Relaxed surfaces of In3Hf6N4 (P-6m2)

Miller indices refer to the conventional cell with roughly a = 3.2 Å, c = 23.5 Å. A slab's termination, or an adsorbate's site, needn't be the most stable one. Unless it was free, the lattice is the bulk crystal's, which may come from another functional.

A (0001) slab (6 Hf, 3 In and 4 N atoms), relaxed in r2SCAN:
13
Lattice="3.1822 0 0 -1.5911 2.7559 0 0 0 35.7388" pbc="T T F"
In 0 1.837 7.482
Hf 0 0 9.954
N 1.591 0.919 11.442
Hf 0 0 12.833
N 0 1.837 14.083
Hf 1.591 0.919 15.394
In 0 0 17.869
Hf 1.591 0.919 20.344
N 0 1.837 21.656
Hf 0 0 22.906
N 1.591 0.919 24.297
Hf 0 0 25.785
In 0 1.837 28.257
